Relaxed crystal structures

ErCoGa2 (Cmcm), relaxed in r2SCAN:
{"group": "Cmcm", "cell": {"a": 4.009, "b": 9.939, "c": 6.669}, "sites": [["Er", "4c", 0, 0.4331, 0.25], ["Co", "4c", 0, 0.711, 0.25], ["Ga", "8f", 0, 0.1504, 0.0548]]}

ErScIr2Ga4 (Amm2), relaxed in r2SCAN:
{"group": "Amm2", "cell": {"a": 6.657, "b": 4.238, "c": 9.798}, "sites": [["Er", "2a", 0, 0, 0.418], ["Sc", "2b", 0.5, 0, 0.5841], ["Ir", "2a", 0, 0, 0.7051], ["Ir", "2b", 0.5, 0, 0.297], ["Ga", "4c", 0.2014, 0, 0.1335], ["Ga", "4c", 0.306, 0, 0.8655]]}

ErThRh2Ga4 (Amm2), relaxed in r2SCAN:
{"group": "Amm2", "cell": {"a": 6.758, "b": 4.408, "c": 9.91}, "sites": [["Er", "2a", 0, 0, 0.418], ["Th", "2b", 0.5, 0, 0.59], ["Rh", "2a", 0, 0, 0.7047], ["Rh", "2b", 0.5, 0, 0.3144], ["Ga", "4c", 0.1879, 0, 0.1402], ["Ga", "4c", 0.2982, 0, 0.874]]}

SmErRh2Ga4 (Amm2), relaxed in r2SCAN:
{"group": "Amm2", "cell": {"a": 6.715, "b": 4.324, "c": 10.007}, "sites": [["Er", "2a", 0, 0, 0.418], ["Sm", "2b", 0.5, 0, 0.5798], ["Rh", "2a", 0, 0, 0.7037], ["Rh", "2b", 0.5, 0, 0.2979], ["Ga", "4c", 0.1915, 0, 0.1368], ["Ga", "4c", 0.3033, 0, 0.8641]]}

Er2RhIrGa4 (Amm2), relaxed in r2SCAN:
{"group": "Amm2", "cell": {"a": 6.652, "b": 4.286, "c": 9.96}, "sites": [["Er", "2a", 0, 0, 0.418], ["Er", "2b", 0.5, 0, 0.5827], ["Rh", "2a", 0, 0, 0.7029], ["Ir", "2b", 0.5, 0, 0.2952], ["Ga", "4c", 0.1942, 0, 0.1339], ["Ga", "4c", 0.3036, 0, 0.8647]]}

Er2Rh2ZnGa3 (Cm), relaxed in r2SCAN:
{"group": "Cm", "cell": {"a": 9.699, "b": 4.277, "c": 6.79, "beta": 89.71}, "sites": [["Er", "2a", 0.42, 0, 0.25], ["Er", "2a", 0.5789, 0, 0.7504], ["Rh", "2a", 0.7037, 0, 0.2502], ["Rh", "2a", 0.292, 0, 0.7426], ["Ga", "2a", 0.1378, 0, 0.0519], ["Ga", "2a", 0.1338, 0, 0.4401], ["Ga", "2a", 0.8641, 0, 0.5565], ["Zn", "2a", 0.8664, 0, 0.9415]]}
